Relaxed structures from a DFT study of Fe on Al's site in Al3Sc (Pm-3m)

They can include metastable forms and reference structures, such as a clean host or a free molecule. Learned potentials proposed many of the starting structures, and made any amorphous part.

A periodic cell (Al80FeSc27, net moment 1.6 μB), relaxed in PBEsol:
108
Lattice="12.2129 0 0 0 12.2129 0 0 0 12.2129" pbc="T T T"
Sc 4.064 0.006 0.006
Sc 8.149 0.006 0.006
Al 6.106 2.035 0.003
Sc 4.064 4.065 0.006
Sc 8.149 4.065 0.006
Al 2.033 6.098 0.011
Al 6.106 6.104 0.004
Al 10.179 6.098 0.011
Sc 0 8.142 0.003
Sc 4.065 8.142 0.004
Sc 8.147 8.142 0.004
Al 2.033 10.186 0.011
Al 6.106 10.179 0.004
Al 10.179 10.186 0.011
Al 1.952 2.035 0.095
Al 10.261 2.035 0.095
Al 6.106 0.003 2.035
Al 1.952 0.095 2.035
Al 10.261 0.095 2.035
Fe 0 2.035 2.035
Al 4.077 2.035 2.035
Al 8.136 2.035 2.035
Al 1.952 3.976 2.035
Al 10.261 3.976 2.035
Al 6.106 4.068 2.035
Al 0 6.102 2.035
Al 4.059 6.095 2.035
Al 8.154 6.095 2.035
Al 2.032 8.142 2.035
Al 6.106 8.142 2.035
Al 10.181 8.142 2.035
Al 0 10.182 2.035
Al 4.059 10.189 2.035
Al 8.154 10.189 2.035
Al 1.952 2.035 3.976
Al 10.261 2.035 3.976
Sc 4.064 0.006 4.065
Sc 8.149 0.006 4.065
Al 6.106 2.035 4.068
Sc 0 4.087 4.087
Sc 4.064 4.065 4.065
Sc 8.149 4.065 4.065
Al 2.033 6.098 4.06
Al 6.106 6.104 4.067
Al 10.179 6.098 4.06
Sc 0 8.142 4.068
Sc 4.065 8.142 4.067
Sc 8.147 8.142 4.067
Al 2.033 10.186 4.06
Al 6.106 10.179 4.067
Al 10.179 10.186 4.06
Sc 0 12.196 4.087
Al 2.033 0.011 6.098
Al 6.106 0.004 6.104
Al 10.179 0.011 6.098
Al 0 2.035 6.102
Al 4.059 2.035 6.095
Al 8.154 2.035 6.095
Al 2.033 4.06 6.098
Al 6.106 4.067 6.104
Al 10.179 4.06 6.098
Al 0 6.107 6.107
Al 4.07 6.103 6.103
Al 8.143 6.103 6.103
Al 2.035 8.142 6.105
Al 6.106 8.142 6.102
Al 10.178 8.142 6.105
Al 0 10.177 6.107
Al 4.07 10.181 6.103
Al 8.143 10.181 6.103
Sc 0 0.003 8.142
Sc 4.065 0.004 8.142
Sc 8.147 0.004 8.142
Al 2.032 2.035 8.142
Al 6.106 2.035 8.142
Al 10.181 2.035 8.142
Sc 0 4.068 8.142
Sc 4.065 4.067 8.142
Sc 8.147 4.067 8.142
Al 2.035 6.105 8.142
Al 6.106 6.102 8.142
Al 10.178 6.105 8.142
Sc 0 8.142 8.142
Sc 4.075 8.142 8.142
Sc 8.138 8.142 8.142
Al 2.035 10.179 8.142
Al 6.106 10.181 8.142
Al 10.178 10.179 8.142
Al 2.033 0.011 10.186
Al 6.106 0.004 10.179
Al 10.179 0.011 10.186
Al 0 2.035 10.182
Al 4.059 2.035 10.189
Al 8.154 2.035 10.189
Al 2.033 4.06 10.186
Al 6.106 4.067 10.179
Al 10.179 4.06 10.186
Al 0 6.107 10.177
Al 4.07 6.103 10.181
Al 8.143 6.103 10.181
Al 2.035 8.142 10.179
Al 6.106 8.142 10.181
Al 10.178 8.142 10.179
Al 0 10.177 10.177
Al 4.07 10.181 10.181
Al 8.143 10.181 10.181
Sc 0 4.087 12.196
Sc 0 12.196 12.196

A periodic cell (Al80FeSc27, net moment 2.3 μB), relaxed in r2SCAN:
108
Lattice="12.2589 0 0 0 12.2589 0 0 0 12.2589" pbc="T T T"
Sc 4.083 0.004 0.004
Sc 8.176 0.004 0.004
Al 6.129 2.043 0.003
Sc 4.083 4.083 0.004
Sc 8.176 4.083 0.004
Al 2.043 6.124 0.008
Al 6.129 6.127 0.003
Al 10.216 6.124 0.008
Sc 0 8.173 0.004
Sc 4.083 8.173 0.003
Sc 8.176 8.173 0.003
Al 2.043 10.221 0.008
Al 6.129 10.218 0.003
Al 10.216 10.221 0.008
Al 1.987 2.043 0.073
Al 10.272 2.043 0.073
Al 6.129 0.003 2.043
Al 1.987 0.073 2.043
Al 10.272 0.073 2.043
Fe 0 2.043 2.043
Al 4.099 2.043 2.043
Al 8.16 2.043 2.043
Al 1.987 4.013 2.043
Al 10.272 4.013 2.043
Al 6.129 4.083 2.043
Al 0 6.121 2.043
Al 4.076 6.121 2.043
Al 8.182 6.121 2.043
Al 2.042 8.173 2.043
Al 6.129 8.173 2.043
Al 10.217 8.173 2.043
Al 0 10.224 2.043
Al 4.076 10.225 2.043
Al 8.182 10.225 2.043
Al 1.987 2.043 4.013
Al 10.272 2.043 4.013
Sc 4.083 0.004 4.083
Sc 8.176 0.004 4.083
Al 6.129 2.043 4.083
Sc 0 4.102 4.102
Sc 4.083 4.083 4.083
Sc 8.176 4.083 4.083
Al 2.043 6.124 4.079
Al 6.129 6.127 4.084
Al 10.216 6.124 4.079
Sc 0 8.173 4.082
Sc 4.083 8.173 4.083
Sc 8.176 8.173 4.083
Al 2.043 10.221 4.079
Al 6.129 10.218 4.084
Al 10.216 10.221 4.079
Sc 0 12.244 4.102
Al 2.043 0.008 6.124
Al 6.129 0.003 6.127
Al 10.216 0.008 6.124
Al 0 2.043 6.121
Al 4.076 2.043 6.121
Al 8.182 2.043 6.121
Al 2.043 4.079 6.124
Al 6.129 4.084 6.127
Al 10.216 4.079 6.124
Al 0 6.132 6.132
Al 4.086 6.127 6.127
Al 8.173 6.127 6.127
Al 2.043 8.173 6.128
Al 6.129 8.173 6.127
Al 10.216 8.173 6.128
Al 0 10.213 6.132
Al 4.086 10.218 6.127
Al 8.173 10.218 6.127
Sc 0 0.004 8.173
Sc 4.083 0.003 8.173
Sc 8.176 0.003 8.173
Al 2.042 2.043 8.173
Al 6.129 2.043 8.173
Al 10.217 2.043 8.173
Sc 0 4.082 8.173
Sc 4.083 4.083 8.173
Sc 8.176 4.083 8.173
Al 2.043 6.128 8.173
Al 6.129 6.127 8.173
Al 10.216 6.128 8.173
Sc 0 8.173 8.173
Sc 4.089 8.173 8.173
Sc 8.17 8.173 8.173
Al 2.043 10.217 8.173
Al 6.129 10.218 8.173
Al 10.216 10.217 8.173
Al 2.043 0.008 10.221
Al 6.129 0.003 10.218
Al 10.216 0.008 10.221
Al 0 2.043 10.224
Al 4.076 2.043 10.225
Al 8.182 2.043 10.225
Al 2.043 4.079 10.221
Al 6.129 4.084 10.218
Al 10.216 4.079 10.221
Al 0 6.132 10.213
Al 4.086 6.127 10.218
Al 8.173 6.127 10.218
Al 2.043 8.173 10.217
Al 6.129 8.173 10.218
Al 10.216 8.173 10.217
Al 0 10.213 10.213
Al 4.086 10.218 10.218
Al 8.173 10.218 10.218
Sc 0 4.102 12.244
Sc 0 12.244 12.244

A periodic cell (Al80FeSc27, net moment 1.9 μB), relaxed in RPBE:
108
Lattice="12.4127 0 0 0 12.4127 0 0 0 12.4127" pbc="T T T"
Sc 4.134 0.005 0.005
Sc 8.279 0.005 0.005
Al 6.206 2.069 0.003
Sc 4.134 4.133 0.005
Sc 8.279 4.133 0.005
Al 2.068 6.199 0.01
Al 6.206 6.205 0.003
Al 10.345 6.199 0.01
Sc 0 8.275 0.004
Sc 4.133 8.275 0.003
Sc 8.28 8.275 0.003
Al 6.206 10.345 0.003
Al 2.068 10.351 0.01
Al 10.345 10.351 0.01
Al 1.999 2.069 0.088
Al 10.414 2.069 0.088
Al 6.206 0.003 2.069
Al 1.999 0.088 2.069
Al 10.414 0.088 2.069
Fe 0 2.069 2.069
Al 4.15 2.069 2.069
Al 8.263 2.069 2.069
Al 1.999 4.05 2.069
Al 10.414 4.05 2.069
Al 6.206 4.135 2.069
Al 0 6.2 2.069
Al 4.126 6.196 2.069
Al 8.286 6.196 2.069
Al 2.067 8.275 2.069
Al 6.206 8.275 2.069
Al 10.346 8.275 2.069
Al 0 10.351 2.069
Al 4.126 10.354 2.069
Al 8.286 10.354 2.069
Al 1.999 2.069 4.05
Al 10.414 2.069 4.05
Sc 4.134 0.005 4.133
Sc 8.279 0.005 4.133
Al 6.206 2.069 4.135
Sc 4.134 4.133 4.133
Sc 8.279 4.133 4.133
Al 2.068 6.199 4.127
Al 6.206 6.205 4.134
Al 10.345 6.199 4.127
Sc 0 8.275 4.134
Sc 4.133 8.275 4.135
Sc 8.28 8.275 4.135
Al 6.206 10.345 4.134
Al 2.068 10.351 4.127
Al 10.345 10.351 4.127
Sc 0 4.155 4.155
Sc 0 12.396 4.155
Al 2.068 0.01 6.199
Al 6.206 0.003 6.205
Al 10.345 0.01 6.199
Al 0 2.069 6.2
Al 4.126 2.069 6.196
Al 8.286 2.069 6.196
Al 2.068 4.127 6.199
Al 6.206 4.134 6.205
Al 10.345 4.127 6.199
Al 0 6.208 6.208
Al 4.137 6.204 6.204
Al 8.276 6.204 6.204
Al 2.069 8.275 6.205
Al 6.206 8.275 6.203
Al 10.344 8.275 6.205
Al 0 10.342 6.208
Al 4.137 10.346 6.204
Al 8.276 10.346 6.204
Sc 0 0.004 8.275
Sc 4.133 0.003 8.275
Sc 8.28 0.003 8.275
Al 2.067 2.069 8.275
Al 6.206 2.069 8.275
Al 10.346 2.069 8.275
Sc 0 4.134 8.275
Sc 4.133 4.135 8.275
Sc 8.28 4.135 8.275
Al 2.069 6.205 8.275
Al 6.206 6.203 8.275
Al 10.344 6.205 8.275
Sc 0 8.275 8.275
Sc 4.142 8.275 8.275
Sc 8.271 8.275 8.275
Al 2.069 10.345 8.275
Al 6.206 10.347 8.275
Al 10.344 10.345 8.275
Al 6.206 0.003 10.345
Al 6.206 4.134 10.345
Al 0 6.208 10.342
Al 4.137 6.204 10.346
Al 8.276 6.204 10.346
Al 2.069 8.275 10.345
Al 6.206 8.275 10.347
Al 10.344 8.275 10.345
Al 0 10.342 10.342
Al 4.137 10.346 10.346
Al 8.276 10.346 10.346
Al 2.068 0.01 10.351
Al 10.345 0.01 10.351
Al 0 2.069 10.351
Al 4.126 2.069 10.354
Al 8.286 2.069 10.354
Al 2.068 4.127 10.351
Al 10.345 4.127 10.351
Sc 0 4.155 12.396
Sc 0 12.396 12.396
